Relaxed point defects in SrSn2As2 (R-3m)

Each is one defect in a periodic cell, named by the atoms that it adds and removes. Nearby atoms may have rearranged, and its site needn't be the most stable one. Unless it was free, the lattice is the bulk crystal's, which may come from another functional.

One interstitial H atom (As16HSn16Sr8), relaxed in r2SCAN with the lattice free:
41
Lattice="4.2083 7.289 0 0 -14.5781 -0.0001 0 -24.2967 -18.2616" pbc="T T T"
Sr 1.959 -27.856 -18.213
Sr 4.206 -24.293 -18.184
Sr 2.244 -20.567 -18.213
Sr 4.206 -17.168 -18.213
H 4.206 -19.434 -17.707
As 4.206 -14.574 -16.215
As 2.145 -25.483 -16.106
As 4.206 -21.913 -16.106
As 2.058 -18.194 -16.106
Sn 2.114 -30.36 -14.785
Sn 4.206 -26.737 -14.785
Sn 2.089 -23.071 -14.785
Sn 4.206 -19.434 -14.839
Sn 2.105 -20.647 -12.477
Sn 4.206 -17.008 -12.477
Sn 2.098 -13.358 -12.477
Sn 4.206 -9.715 -12.467
As 2.103 -25.507 -11.096
As 4.206 -21.865 -11.096
As 2.1 -18.218 -11.096
As 4.206 -14.574 -11.096
Sr 2.099 -15.791 -9.105
Sr 4.206 -12.142 -9.105
Sr 2.104 -8.502 -9.105
Sr 4.206 -4.856 -9.103
As 2.097 -13.357 -7.109
As 4.206 -9.715 -7.088
As 2.106 -6.068 -7.109
As 4.206 -2.432 -7.109
Sn 2.108 -18.223 -5.729
Sn 4.206 -14.575 -5.733
Sn 2.095 -10.934 -5.729
Sn 4.206 -7.278 -5.729
Sn 2.064 -8.478 -3.433
Sn 2.139 -1.189 -3.433
Sn 4.206 2.389 -3.433
Sn 4.206 -4.856 -3.317
As 4.206 -9.715 -2.272
As 2.111 -13.365 -1.986
As 2.092 -6.076 -1.986
As 4.206 -2.416 -1.986
